Relaxed structures: amorphous SiO2/HfO2 with an oxide layer of 75% Al and 25% Mg

Each slab has the added oxide between SiO2 below and HfO2 above. Learned potentials melted, quenched and relaxed it. DFT then relaxed only its middle, for up to 12 steps.

A slab (Al6Hf24Mg2O107Si24), relaxed in r2SCAN:
163
Lattice="10.5 0 0 0 10.5 0 0 0 28" pbc="T T F"
O 9.89 1.242 5.144
O 2.17 0.05 5.185
O 4.675 0.869 5.21
O 7.197 1.579 5.387
O 4.207 8.718 5.546
O 5.341 3.475 5.665
Si 0.76 0.581 5.837
Si 3.661 10.243 5.814
Si 5.706 1.906 5.93
O 4.379 6.017 5.924
O 2.787 3.875 6.026
Si 8.631 1.666 6.137
Si 4.265 4.461 6.379
Si 4.683 7.5 6.537
O 0.191 9.733 6.544
O 8.65 3.185 6.726
O 0.354 4.46 6.695
O 1.183 1.843 6.762
O 6.298 7.531 6.798
Si 1.56 3.396 6.974
O 8.454 5.859 7.101
Si 9.352 4.511 7.33
O 8.646 0.603 7.38
O 3.704 10.429 7.44
O 5.608 1.663 7.547
Si 7.62 7.162 7.685
O 8.622 8.437 7.682
Si 9.533 9.768 7.686
O 3.813 7.754 7.892
O 4.452 4.374 8.003
Si 4.726 0.668 8.47
O 2.054 3.38 8.519
O 9.582 4.357 8.926
Si 3.575 3.408 9.061
O 7.307 6.789 9.193
O 10.094 10.016 9.178
O 3.911 1.826 9.267
O 2.218 6.337 9.447
Si 3.543 7.272 9.397
O 5.513 10.363 9.668
O 4.828 6.488 9.899
O 10.488 7.593 9.967
Si 6.297 6.842 10.433
O 3.389 8.522 10.439
Si 9.823 4.008 10.458
Si 10.376 9.122 10.481
O 0.223 2.672 10.582
O 3.656 3.918 10.605
Si 1.029 6.494 10.554
O 0.295 5.184 11.003
O 6.405 8.352 11.041
Si 6.184 9.951 11.121
O 1.24 9.664 11.181
O 7.467 0.415 11.445
O 8.561 3.858 11.42
O 6.593 5.736 11.489
Si 2.351 8.624 11.704
O 9.274 9.203 11.653
Si 3.643 2.975 11.922
O 1.692 7.148 11.881
O 4.889 1.998 12.145
O 2.268 2.108 12.104
Si 0.64 2.267 12.08
Si 8.806 0.085 12.372
O 10.116 1.055 12.429
Al 7.727 4.947 12.449
O 5.41 9.915 12.648
O 3.046 8.952 13.094
O 0.426 3.456 13.178
O 3.782 4.046 13.223
O 4.925 6.615 13.399
Al 5.066 0.99 13.545
O 8.558 6.045 13.467
Al 4.653 8.345 13.45
O 6.501 4.259 13.69
Si 4.994 5.064 13.814
O 8.341 10.432 13.888
O 3.563 1.04 14.514
O 8.873 2.911 14.663
Si 10.37 3.542 14.695
O 6.075 1.646 14.857
Al 7.171 3.005 14.887
Mg 3.201 2.97 15.07
O 4.589 8.877 15.117
Hf 8.864 6.641 15.235
O 10.008 8.363 15.24
O 10.342 5.038 15.331
Al 8.671 9.565 15.309
O 4.689 4.817 15.372
O 1.09 2.65 15.512
O 7.423 8.306 15.51
Al 3.315 10.115 15.471
O 1.825 10.059 16.497
O 7.364 5.991 16.564
O 6.91 3.251 16.692
O 9.512 10.401 16.734
O 1.866 6.975 16.841
Hf 5.844 8.604 16.819
O 4.173 2.97 16.907
O 6.918 10.384 16.924
O 4.367 10.403 16.951
Hf 0.33 1.481 17.114
Hf 5.733 1.519 17.237
O 9.832 3.189 17.221
Hf 5.665 4.994 17.163
O 4.78 6.841 17.169
O 9.755 6.76 17.205
Hf 0.534 8.398 17.156
Mg 0.349 5.081 17.298
O 1.925 1.574 18.312
O 2.002 4.858 18.305
Hf 3.117 6.803 18.385
O 7.222 8.338 18.398
Hf 8.336 3.287 18.533
Hf 8.264 6.57 18.527
Hf 8.302 10.222 18.508
Hf 3.104 3.262 18.577
Hf 3.099 10.197 18.553
O 7.176 1.584 18.696
O 1.922 8.576 18.747
O 7.079 4.901 18.78
O 9.735 1.33 18.925
O 4.46 4.919 18.896
O 4.456 8.638 18.899
O 9.756 8.698 18.882
O 4.487 1.468 18.986
O 9.639 4.983 19.023
O 3.314 3.244 20.61
O 8.565 3.238 20.606
O 8.559 6.748 20.607
O 3.307 6.753 20.614
O 8.555 10.248 20.605
O 3.305 10.251 20.611
O 0.592 3.245 20.798
O 5.842 3.246 20.798
O 0.585 6.748 20.805
O 5.834 6.749 20.808
O 0.583 10.249 20.805
O 5.833 10.247 20.806
Hf 4.72 1.498 21.093
Hf 9.97 1.498 21.09
Hf 4.725 4.995 21.095
Hf 9.976 4.993 21.089
Hf 4.718 8.499 21.099
Hf 9.97 8.498 21.091
Hf 2.058 3.246 22.192
Hf 7.309 3.243 22.189
Hf 2.056 6.748 22.196
Hf 7.308 6.746 22.192
Hf 2.054 10.249 22.195
Hf 7.306 10.246 22.191
O 0.906 1.501 22.62
O 3.349 1.498 22.568
O 6.158 1.499 22.619
O 8.599 1.493 22.564
O 0.912 4.995 22.618
O 3.352 4.997 22.564
O 6.164 4.994 22.619
O 8.603 4.992 22.557
O 0.906 8.498 22.618
O 3.347 8.503 22.571
O 6.159 8.497 22.621
O 8.599 8.498 22.562

A slab (Al6Hf24Mg2O107Si24), relaxed in r2SCAN:
163
Lattice="10.5 0 0 0 10.5 0 0 0 28" pbc="T T F"
O 2.688 8.373 5.044
O 8.114 7.74 5.141
O 5.634 8.903 5.084
O 8.917 5.226 5.376
O 0.233 7.231 5.365
O 9.83 2.774 5.588
O 2.514 5.866 5.714
Si 4.132 8.754 5.746
O 7.098 3.295 5.793
Si 9.237 6.753 5.804
O 1.936 1.716 5.864
Si 1.753 7.309 5.891
Si 7.04 8.724 5.888
O 4.945 4.82 6.034
O 4.581 2.198 6.054
Si 8.638 3.799 6.089
O 7.721 10.191 6.107
Si 0.407 1.832 6.416
O 3.812 10.216 6.354
O 10.269 0.332 6.46
Si 5.612 3.394 6.458
Si 3.354 1.25 6.565
Si 3.883 5.871 6.609
O 4.424 7.41 6.634
Si 8.854 0.055 7.22
O 9.16 6.843 7.427
O 6.888 8.104 7.409
O 1.863 7.658 7.511
O 8.757 3.938 7.716
O 0.353 2.418 7.954
O 3.043 1.366 8.134
O 8.46 1.379 8.07
O 5.71 3.415 8.062
O 3.432 5.638 8.164
Si 8.254 7.881 8.281
O 9.001 9.326 8.264
Si 9.342 2.672 8.547
Si 2.546 6.866 8.789
O 3.275 8.087 9.502
Si 5.468 3.588 9.638
Si 3.199 1.464 9.747
O 1.341 6.356 9.715
O 8.069 7.35 9.772
O 5.63 5.21 9.894
O 4.095 2.8 10.045
O 9.691 2.76 10.127
O 3.914 0.043 10.283
O 1.752 1.725 10.465
O 6.605 2.801 10.499
O 5.508 8.089 10.555
Si 4.059 8.942 10.608
Si 5.614 6.478 10.914
Si 0.581 2.723 11.037
O 1.159 4.24 11.123
Si 0.85 5.816 11.152
Si 8.46 7.084 11.323
O 9.756 6.102 11.369
O 4.304 6.154 11.793
O 7.027 6.29 11.822
Si 6.699 2.563 12.109
O 3.42 8.608 12.071
O 8.632 8.348 12.238
O 1.73 6.535 12.315
O 6.544 1.07 12.649
O 0.185 2.382 12.562
O 7.985 3.452 12.608
Si 3.235 7.086 12.633
O 5.592 3.506 12.869
Mg 6.817 5.009 13.404
Al 9.361 3.032 13.542
Al 8.79 8.917 13.879
O 3.655 6.817 14.14
O 10.13 10.02 14.144
Al 6.139 0.287 14.188
O 3.303 3.578 14.154
O 10.123 4.466 14.201
Mg 1.399 3.52 14.37
O 4.411 10.38 14.424
Al 4.931 3.108 14.454
O 7.259 9.492 14.542
O 8.952 1.817 14.731
O 9.731 7.584 14.724
Al 3.529 5.236 14.844
Si 10.175 0.822 15.05
O 7.744 5.509 15.01
Al 9.467 5.846 15.06
O 1.039 1.731 15.18
O 5.255 4.747 15.241
O 5.896 1.849 15.294
O 2.173 9.02 15.323
O 1.905 5.22 15.475
Si 3.492 9.892 15.632
Hf 0.629 8.153 16.207
O 10.223 0.248 16.632
O 10.198 6.2 16.683
O 2.896 0.473 16.778
Hf 6.696 5.268 16.78
O 4.526 9.223 16.762
O 7.948 3.512 16.978
O 0.157 3.45 17.129
O 7.733 7.077 17.096
O 2.655 3.33 17.163
O 7.374 10.456 17.247
Hf 1.265 1.739 17.297
Hf 6.659 1.963 17.258
O 2.067 7.087 17.302
Hf 1.409 5.082 17.402
O 5.254 6.662 17.411
Hf 6.44 8.572 17.514
O 5.565 3.773 17.701
O 10.184 8.611 17.966
O 5.095 1.452 18.442
Hf 9.082 10.431 18.454
Hf 3.933 3.221 18.634
Hf 9.243 3.482 18.586
Hf 9.17 6.832 18.559
Hf 3.678 7.187 18.555
Hf 3.847 10.337 18.579
O 10.341 1.562 18.781
O 2.945 5.207 18.948
O 7.832 5.215 18.941
O 7.856 1.789 18.988
O 10.452 5.232 18.972
O 5.171 8.753 19.047
O 2.583 1.597 19.061
O 7.892 8.684 19.07
O 2.557 8.843 19.084
O 3.759 3.467 20.693
O 9.01 3.459 20.695
O 3.765 6.959 20.693
O 9.014 6.962 20.693
O 3.764 10.457 20.696
O 9.013 10.459 20.695
O 1.234 3.46 20.89
O 6.484 3.461 20.889
O 1.24 6.962 20.885
O 6.489 6.962 20.892
O 1.238 10.461 20.891
O 6.488 10.46 20.887
Hf 2.35 1.711 21.18
Hf 7.602 1.711 21.179
Hf 2.353 5.212 21.177
Hf 7.601 5.211 21.179
Hf 2.357 8.712 21.179
Hf 7.606 8.711 21.18
Hf 5.014 3.461 22.277
Hf 10.264 3.459 22.279
Hf 5.018 6.96 22.279
Hf 10.271 6.961 22.274
Hf 5.021 10.459 22.277
Hf 10.268 10.458 22.279
O 3.724 1.716 22.648
O 8.974 5.214 22.65
O 0.914 1.71 22.706
O 6.164 1.709 22.702
O 8.973 1.712 22.652
O 0.915 5.211 22.7
O 3.721 5.214 22.654
O 6.163 5.21 22.703
O 0.921 8.709 22.702
O 3.729 8.71 22.653
O 6.17 8.712 22.704
O 8.98 8.712 22.653

A slab (Al6Hf24Mg2O107Si24), relaxed in r2SCAN:
163
Lattice="10.5 0 0 0 10.5 0 0 0 29" pbc="T T F"
O 8.064 9.692 5.468
O 6.904 7.275 5.709
O 8.141 2.042 5.909
O 1.685 6.778 5.979
O 9.667 7.594 5.983
O 1.143 9.414 5.972
O 4.306 6.373 6.105
Si 8.178 8.204 6.173
O 1.596 1.596 6.286
O 2.412 4.269 6.346
Si 8.206 0.493 6.462
Si 0.683 7.931 6.506
Si 2.838 5.842 6.632
O 10.346 3.455 6.661
Si 5.647 7.048 6.761
Si 0.858 0.258 6.854
Si 1.409 3.101 6.919
O 9.749 0.4 6.976
Si 8.802 3.103 6.985
O 8.108 4.556 7.16
O 5.395 8.51 7.49
O 6.993 0.261 7.557
O 7.948 8.412 7.793
O 6.148 6.028 7.909
O 0.767 7.976 8.137
O 2.857 6.079 8.226
Si 6.639 9.309 8.226
O 8.52 2.298 8.382
O 1.36 10.481 8.377
O 1.627 2.932 8.506
Si 7.375 5.182 8.477
Si 0.899 9.18 9.227
O 6.852 3.969 9.411
O 8.134 6.135 9.591
Si 2.602 5.508 9.734
Si 7.95 2.853 9.813
O 6.425 9.575 9.759
O 9.981 9.392 9.942
Si 2.317 2.765 9.951
O 3.308 4.05 9.994
O 0.986 5.274 10.002
O 1.982 8.898 10.404
O 9.202 3.646 10.488
O 3.116 1.496 10.558
O 7.107 1.79 10.689
O 3.355 6.425 10.843
O 1.08 2.854 10.982
Si 0.156 4.19 10.967
Si 7.955 6.604 11.141
Si 6.825 9.282 11.285
O 6.753 7.683 11.377
Si 9.658 8.957 11.467
O 9.344 7.368 11.553
O 8.304 9.749 11.793
Si 1.957 9.102 12.023
Si 6.416 1.379 12.118
O 5.909 10.307 12.117
Si 3.388 1.306 12.162
O 7.564 5.434 12.171
O 4.89 2.023 12.366
O 0.088 4.799 12.415
O 0.397 9.425 12.409
Si 3.361 6.52 12.471
O 2.984 10.273 12.472
O 2.349 7.752 12.795
O 2.745 5.133 13.128
O 7.524 1.708 13.185
O 4.759 6.742 13.206
O 2.616 2.216 13.289
Mg 4.163 3.676 13.613
Si 7.389 5.032 13.723
Al 1.063 5.098 13.767
O 6.152 4.006 13.937
O 8.769 4.424 14.261
Al 8.56 1.062 14.392
O 10.147 1.863 14.431
Al 1.408 1.968 14.591
O 6.99 6.248 14.805
O 0.391 6.301 14.777
O 7.966 10.021 14.945
O 1.228 3.791 15.137
O 5.558 1.318 15.246
Hf 5.064 7.077 15.188
O 5.357 8.917 15.413
O 4.213 3.837 15.651
O 3.31 6.433 15.72
Al 6.314 10.317 15.675
O 1.798 0.802 15.755
O 8.11 2.088 15.83
Hf 9.579 3.521 15.809
Hf 6.088 3.027 15.87
O 0.346 8.627 16.092
Si 0.079 7.038 16.155
Al 7.54 6.056 16.55
O 8.956 7.066 16.496
Hf 2.694 4.777 16.581
Mg 8.681 9.133 16.621
O 7.902 4.379 16.734
Al 0.948 10.172 16.693
O 5.939 6.483 17.227
O 7.064 0.02 17.298
O 9.803 0.167 17.349
O 0.863 6.145 17.304
O 10.093 2.819 17.724
O 6.201 2.59 17.84
Hf 8.292 1.661 17.942
O 2.9 3.222 18.012
O 3.227 5.685 18.281
O 1.554 9.727 18.277
O 4.712 9.675 18.406
O 8.389 8.728 18.645
Hf 4.916 6.424 19.096
Hf 1.366 2.642 19.243
Hf 4.688 2.596 19.227
Hf 6.634 9.74 19.212
Hf 1.598 6.433 19.329
Hf 9.982 9.742 19.28
O 8.337 0.618 19.544
Hf 3.143 9.772 19.485
O 3.065 1.352 19.594
O 3.232 7.68 19.659
O 0.881 4.538 19.77
O 5.229 4.519 19.76
O 0.371 7.948 19.831
O 0.379 1.029 19.869
O 5.703 1.022 19.901
O 5.926 7.937 19.878
O 1.819 2.748 21.461
O 7.075 2.745 21.469
O 1.824 6.244 21.46
O 7.074 6.238 21.465
O 1.819 9.741 21.46
O 7.069 9.748 21.467
O 4.545 2.744 21.654
O 9.795 2.748 21.665
O 4.547 6.244 21.662
O 9.796 6.248 21.657
O 4.543 9.747 21.663
O 9.789 9.744 21.652
Hf 0.405 0.994 21.941
Hf 0.41 4.498 21.946
Hf 5.662 4.493 21.948
Hf 0.409 7.998 21.942
Hf 5.657 7.995 21.949
Hf 5.66 0.996 21.952
Hf 3.071 2.744 23.045
Hf 3.071 6.243 23.048
Hf 3.068 9.744 23.047
Hf 8.323 9.744 23.049
Hf 8.323 2.745 23.055
Hf 8.325 6.245 23.05
O 1.772 0.994 23.413
O 7.025 0.998 23.428
O 1.774 4.5 23.423
O 7.026 4.494 23.427
O 1.776 7.996 23.417
O 7.028 7.994 23.419
O 4.214 0.999 23.473
O 9.467 0.99 23.469
O 4.216 4.49 23.468
O 9.469 4.5 23.474
O 4.217 7.994 23.473
O 9.47 7.997 23.47

A slab (Al6Hf24Mg2O107Si24), relaxed in r2SCAN:
163
Lattice="10.5 0 0 0 10.5 0 0 0 28" pbc="T T F"
O 3.106 8.949 5.083
O 0.48 10.253 5.112
O 5.95 8.423 5.235
O 4.925 0.256 5.564
O 8.492 9.428 5.671
O 8.967 1.576 5.813
Si 4.584 9.181 5.761
Si 1.683 9.349 5.806
O 7.892 6.78 5.909
Si 9.61 0.079 5.991
Si 7.364 8.308 6.079
O 0.907 7.991 6.2
O 6.48 2.259 6.327
O 8.209 4.13 6.503
O 10.202 5.732 6.622
Si 8.014 2.541 6.735
Si 5.309 1.259 6.768
Si 8.597 5.654 6.853
O 3.987 2.076 7.136
O 2.145 10.183 7.118
Si 0.682 6.831 7.278
O 4.511 8.769 7.355
O 10.131 0.107 7.548
O 2.105 6.207 7.65
O 7.072 8.589 7.662
O 5.833 0.377 8.031
Si 1.116 0.447 8.111
O 1.533 2.036 8.096
O 8.243 2.182 8.307
Si 3.064 2.583 8.335
Si 5.747 9.278 8.301
O 3.358 4.165 8.402
O 8.265 6.064 8.403
O 0.012 7.313 8.683
Si 2.675 5.5 8.97
Si 9.364 6.477 9.501
O 1.685 0.028 9.637
O 3.747 6.601 9.687
O 3.475 2.015 9.782
Si 7.471 2.208 9.8
O 5.819 8.955 9.86
O 9.957 5.078 10.029
O 6.162 3.177 10.109
O 6.865 0.807 10.416
O 2.256 5.013 10.507
Si 2.815 0.794 10.596
O 8.593 2.845 10.735
O 8.759 7.327 10.705
O 0.614 2.883 10.866
Si 5.774 10.184 10.924
O 4.139 10.387 10.938
Si 9.843 3.822 11.032
Si 3.613 5.773 11.121
O 5.024 5.063 11.453
Si 5.667 3.589 11.612
O 0.632 8.047 11.639
Mg 2.431 8.315 11.889
O 2.179 1.178 12.018
Si 9.601 7.971 11.954
O 8.929 9.409 12.231
Al 1.175 2.61 12.448
O 4.498 2.774 12.399
O 3.193 6.578 12.447
O 6.292 9.749 12.387
O 9.857 4.283 12.601
O 6.896 3.429 12.687
O 2.296 3.774 13.247
Si 7.727 9.933 13.153
O 8.175 1.003 13.258
O 9.167 7.089 13.288
O 3.078 9.397 13.298
Si 7.247 2.237 13.742
O 0.435 1.719 13.799
Si 3.678 3.056 13.79
Mg 1.941 0.45 13.873
Al 9.887 5.423 13.967
O 5.967 1.494 14.256
O 0.856 6.386 14.27
Hf 2.625 5.808 14.361
O 3.42 1.689 14.613
O 7.647 9.065 14.554
O 4.118 4.27 14.838
Al 8.309 7.416 14.831
Si 3.182 8.92 14.818
Al 9.978 2.566 14.933
O 8.171 2.9 14.948
O 8.254 5.611 14.94
O 3.553 7.393 15.065
O 0.119 4.182 15.151
O 1.657 9.406 15.317
Al 4.922 1.085 15.533
O 4.279 9.839 15.62
Hf 7.732 4.317 16.505
O 10.21 2.248 16.63
O 5.341 2.611 16.567
O 8.564 7.675 16.569
O 2.391 5.589 16.715
O 6.05 0.316 16.907
O 6.042 5.321 16.923
O 2.491 3.127 16.973
Hf 4.197 4.211 17.075
O 9.515 10.258 17.141
O 2.643 0.473 17.164
Hf 0.722 4.118 17.174
Hf 1.075 9.647 17.247
O 9.392 5.095 17.253
Hf 7.604 9.402 17.342
Al 4.317 9.662 17.475
O 5.653 8.409 17.572
O 2.933 8.555 17.816
O 7.789 2.75 17.945
O 0.542 7.882 18.073
Hf 9.52 1.486 18.378
Hf 6.003 1.725 18.413
Hf 2.336 6.77 18.404
Hf 9.353 6.772 18.411
Hf 6.11 6.722 18.51
Hf 2.508 1.832 18.552
O 0.658 2.833 18.787
O 4.313 2.989 18.779
O 4.205 5.796 18.771
O 0.786 0.302 18.949
O 4.406 0.278 18.931
O 7.699 0.342 18.917
O 0.764 5.515 18.901
O 7.81 8.085 18.862
O 7.687 5.533 18.97
O 2.493 1.47 20.581
O 5.994 1.47 20.584
O 9.494 1.471 20.584
O 2.495 6.722 20.59
O 5.994 6.718 20.587
O 9.497 6.722 20.587
O 2.497 4.195 20.779
O 5.996 4.191 20.781
O 9.497 4.195 20.784
O 2.497 9.443 20.782
O 5.997 9.441 20.779
O 9.495 9.443 20.781
Hf 0.745 0.058 21.065
Hf 4.248 0.056 21.064
Hf 7.747 0.058 21.067
Hf 0.747 5.31 21.072
Hf 4.247 5.309 21.07
Hf 7.747 5.307 21.069
Hf 2.496 2.72 22.167
Hf 5.996 2.719 22.17
Hf 9.496 2.72 22.17
Hf 2.495 7.972 22.175
Hf 5.996 7.971 22.171
Hf 9.495 7.971 22.172
O 0.746 1.425 22.537
O 4.246 1.424 22.535
O 7.747 1.424 22.541
O 0.745 6.676 22.546
O 4.248 6.675 22.543
O 7.746 6.675 22.54
O 0.749 3.865 22.594
O 4.246 3.866 22.595
O 7.745 3.865 22.596
O 0.745 9.119 22.594
O 4.247 9.117 22.595
O 7.744 9.116 22.595

A slab (Al6Hf24Mg2O107Si24), relaxed in r2SCAN:
163
Lattice="10.5 0 0 0 10.5 0 0 0 28" pbc="T T F"
O 5.563 3.87 5.053
O 8.309 4.967 5.068
O 2.836 3.386 5.288
O 0.028 6.51 5.327
O 0.514 9.245 5.443
O 0.252 3.848 5.551
O 1.137 1.319 5.745
Si 7.028 4.199 5.755
Si 9.777 5.136 5.789
O 6.629 0.207 5.948
Si 4.324 3.213 5.93
O 9.182 0.542 5.967
O 7.637 2.713 5.964
Si 1.472 2.885 6.024
O 4.456 1.588 6.058
O 4.326 9.26 6.107
Si 0.607 7.782 6.157
Si 0.201 0.11 6.278
Si 5.103 0.162 6.5
Si 7.81 1.194 6.463
O 2.194 7.564 6.475
Si 3.623 8.075 7.046
O 6.644 5.121 7.05
O 4.559 6.758 7.259
O 4.365 4.037 7.352
O 9.522 5.233 7.377
O 10.154 7.907 7.48
O 1.792 2.909 7.616
Si 5.218 5.362 7.818
O 0.399 10.289 7.9
O 5.194 0.178 8.107
O 7.838 1.337 8.065
O 3.38 8.829 8.471
Si 10.381 8.952 8.713
O 10.207 2.006 8.878
Si 9.433 4.936 8.936
Si 1 2.962 8.998
Si 8.634 2.16 9.188
O 8.322 3.751 9.188
Si 4.431 9.839 9.231
O 0.413 4.412 9.393
O 5.238 5.493 9.442
O 8.906 9.038 9.403
O 9.1 6.24 9.704
O 0.826 8.439 9.994
O 5.556 9.077 10.075
O 1.978 2.491 10.179
O 3.709 0.354 10.276
Al 8.402 7.634 10.329
O 8.358 1.605 10.688
Si 5.523 6.123 10.891
O 6.883 6.973 10.957
Si 0.524 7.813 11.48
O 5.158 2.22 11.625
O 1.023 6.263 11.61
Si 4.118 0.957 11.723
O 0.272 1.213 11.71
Si 1.554 2.225 11.712
O 4.524 7.162 11.74
Al 5.388 8.76 11.736
O 9.412 7.847 11.822
Si 9.173 1.14 11.983
O 5.34 4.939 12.061
O 2.79 1.506 12.447
O 7.334 3.517 12.44
O 1.362 3.659 12.423
Si 5.739 3.399 12.569
O 4.725 10.209 12.586
O 9.579 4.743 12.653
Si 0.673 5.101 12.692
O 1.278 8.663 12.673
O 8.443 10.402 12.66
O 6.346 8.443 13.161
O 9.181 2.122 13.402
Si 8.613 3.694 13.389
Mg 8.322 8.426 13.36
Hf 5.224 6.575 13.802
O 5.287 3.256 14.091
O 1.082 5.645 14.142
Si 0.909 9.221 14.156
O 9.825 9.328 14.373
O 1.501 0.17 14.509
O 6.693 0.952 14.539
O 6.946 6.357 14.666
Hf 5.515 9.649 14.747
Hf 8.589 0.433 14.798
O 3.959 5.464 14.754
O 4.284 8.069 14.783
O 8.375 4.045 14.917
O 4.225 0.761 15.206
O 7.554 9.129 15.233
Al 5.473 2.02 15.272
O 1.282 8.132 15.346
Hf 2.393 6.308 15.467
Al 2.57 0.736 15.737
Al 7.787 5.412 15.845
O 8.786 1.453 16.524
O 1.81 4.931 16.808
O 2.306 2.044 16.895
O 6.023 2.101 16.945
O 6.706 4.507 16.929
O 8.606 6.626 16.938
O 5.921 9.801 16.899
O 2.259 10.035 17.036
Al 7.76 2.92 17.246
Hf 7.559 8.528 17.198
O 9.5 9.406 17.232
Mg 0.741 3.308 17.324
O 9.299 3.96 17.343
O 2.671 7.303 17.376
Hf 0.903 8.572 17.394
O 6.181 7.281 17.977
Hf 5.984 0.636 18.412
Hf 9.327 0.642 18.511
Hf 5.91 5.494 18.52
Hf 9.45 5.539 18.547
Hf 2.189 0.817 18.578
O 0.382 1.831 18.599
Hf 2.23 5.801 18.583
O 0.418 7.016 18.567
O 7.719 1.905 18.77
O 7.564 9.779 18.949
O 4.119 0.231 18.985
O 4.044 4.866 18.998
O 0.677 4.529 19.116
O 0.742 9.844 19.075
O 7.658 4.857 19.22
O 2.361 0.616 20.719
O 5.865 0.613 20.719
O 9.364 0.617 20.72
O 2.369 5.866 20.733
O 5.868 5.865 20.733
O 9.371 5.87 20.739
O 2.365 3.339 20.924
O 5.867 3.338 20.921
O 9.367 3.342 20.927
O 2.369 8.586 20.916
O 5.867 8.584 20.917
O 9.368 8.589 20.925
Hf 0.618 4.457 21.22
Hf 4.117 4.454 21.213
Hf 7.617 4.457 21.218
Hf 0.619 9.704 21.201
Hf 4.118 9.702 21.199
Hf 7.616 9.702 21.203
Hf 2.364 1.864 22.307
Hf 5.865 1.864 22.306
Hf 9.364 1.864 22.309
Hf 2.37 7.12 22.314
Hf 5.868 7.118 22.315
Hf 9.37 7.121 22.321
O 0.612 0.569 22.676
O 4.115 0.571 22.671
O 7.614 0.57 22.675
O 0.615 3.011 22.742
O 4.115 3.012 22.736
O 7.614 3.011 22.74
O 0.625 5.823 22.696
O 4.12 5.823 22.688
O 7.618 5.823 22.693
O 0.622 8.267 22.735
O 4.119 8.268 22.735
O 7.616 8.266 22.736

A slab (Al6Hf24Mg2O107Si24), relaxed in r2SCAN:
163
Lattice="10.5 0 0 0 10.5 0 0 0 28" pbc="T T F"
O 8.124 0.929 5.077
O 7.974 6.078 5.221
O 0.269 1.223 5.349
O 9.106 3.44 5.278
O 7.489 8.835 5.295
O 5.513 0.102 5.391
Si 9.298 1.867 5.715
Si 7.098 10.354 5.739
O 2.879 0.58 5.89
O 4.642 2.486 5.982
Si 8.251 4.642 6
O 5.643 7.14 6.015
Si 7.268 7.373 5.975
O 6.774 4.021 6.2
O 4.247 4.987 6.237
O 1.047 9.253 6.154
Si 1.318 0.357 6.27
Si 4.408 0.924 6.274
O 2.831 7.26 6.333
Si 5.257 3.793 6.669
Si 4.265 6.544 6.657
Si 1.547 7.996 7.06
O 9.171 1.807 7.336
O 0.276 7.023 7.343
O 7.22 0.104 7.351
O 9.016 5.047 7.389
O 8.074 7.434 7.408
O 1.049 0.831 7.807
O 4.71 0.629 7.864
Si 9.333 6.546 7.963
O 5.75 8.758 8.168
O 5.366 3.629 8.281
O 4.401 6.579 8.279
Si 6.03 10.327 8.405
Si 10.263 1.562 8.488
O 2.059 8.61 8.468
O 2.837 3.448 8.841
Si 5.05 7.733 9.206
O 0.333 2.857 9.272
Si 4.356 3.453 9.495
O 9.349 0.8 9.587
O 9.266 6.616 9.566
O 6.708 0.017 9.859
Si 1.695 3.231 10.036
Si 2.39 8.534 10.025
O 4.011 8.593 10.121
O 5.024 2.15 10.273
O 6.083 7.104 10.252
Si 8.164 0.331 10.56
O 1.707 9.883 10.566
O 4.342 4.594 10.664
O 1.972 7.126 10.677
O 2.287 1.994 10.95
O 1.492 4.547 10.962
O 8.743 4.466 11.08
Si 8.977 6.016 11.059
O 8.798 9.679 11.437
O 7.548 1.609 11.511
Si 5.946 2.045 11.584
Si 1.951 0.555 11.661
Si 1.369 6.004 11.685
O 10.306 6.422 11.917
Si 6.296 7.247 11.855
O 7.852 6.807 11.989
O 6.212 3.585 12.139
Si 4.884 4.604 12.199
O 0.571 0.793 12.444
O 6.007 8.727 12.441
Mg 8.203 3.431 12.525
O 5.308 6.116 12.564
O 3.105 10.362 12.635
Al 10.03 9.893 12.679
O 5.132 1.291 12.768
O 1.853 6.149 13.213
O 0.819 8.806 13.201
Al 4.833 9.824 13.233
O 3.965 3.878 13.284
Al 4.17 2.324 14.033
Al 0.692 7.234 14.017
O 8.992 10.002 14.031
O 8.197 4.214 14.307
O 3.974 8.685 14.35
Mg 7.453 8.891 14.283
O 6.055 10.319 14.546
O 6.82 7.087 14.602
Hf 2.17 9.824 14.593
O 2.817 1.433 14.652
Al 8.073 5.901 14.784
O 9.612 6.861 14.785
O 7.98 1.628 15.115
O 0.604 0.447 15.385
Si 6.476 1.082 15.446
O 5.381 2.3 15.36
Hf 4.858 7.101 15.55
O 1.408 8.062 15.452
Al 9.318 0.176 15.631
O 0.095 3.529 15.748
Hf 1.511 2.248 16.092
Hf 8.706 3.361 16.149
O 5.648 5.309 16.231
O 8.259 9.197 16.269
O 3.037 3.481 16.416
O 8.368 5.463 16.543
O 2.99 9.905 16.688
O 3.377 6.827 16.828
Hf 9.514 7.398 16.857
O 5.656 8.166 16.898
O 6.57 0.545 16.991
O 9.483 1.437 17.095
Hf 4.83 3.757 17.099
Hf 1.973 8.029 17.391
O 10.483 9.181 17.36
O 6.994 3.136 17.46
O 0.571 6.685 17.712
Hf 6.99 9.092 17.892
O 1.655 1.539 18.002
O 7.998 7.368 18.273
Hf 3.377 0.391 18.384
O 4.7 2.018 18.375
Hf 7.162 5.447 18.359
Hf 10.445 0.294 18.453
Hf 6.583 1.561 18.725
O 5.32 4.656 18.881
O 5.326 10.061 18.945
O 8.597 4.428 19.02
O 1.832 9.637 18.998
O 8.455 10.271 18.959
O 3.408 0.645 20.593
O 6.908 0.645 20.595
O 10.408 0.638 20.596
O 3.409 5.897 20.597
O 6.908 5.898 20.6
O 10.412 5.888 20.6
O 3.409 3.37 20.793
O 6.912 3.372 20.788
O 10.41 3.362 20.79
O 3.41 8.619 20.795
O 6.908 8.619 20.793
O 10.409 8.612 20.781
Hf 1.659 4.484 21.082
Hf 5.16 4.488 21.078
Hf 8.663 4.486 21.081
Hf 1.658 9.732 21.074
Hf 5.158 9.736 21.08
Hf 8.66 9.735 21.075
Hf 3.408 1.897 22.178
Hf 6.909 1.901 22.177
Hf 10.408 1.895 22.181
Hf 3.408 7.147 22.184
Hf 10.409 7.15 22.179
Hf 6.908 7.151 22.184
O 1.657 0.603 22.546
O 5.156 0.607 22.549
O 8.658 0.605 22.548
O 1.657 3.044 22.611
O 5.161 3.048 22.603
O 8.659 3.047 22.608
O 1.662 5.855 22.554
O 5.157 5.857 22.552
O 8.659 5.857 22.553
O 1.654 8.297 22.605
O 5.159 8.299 22.612
O 8.663 8.299 22.604
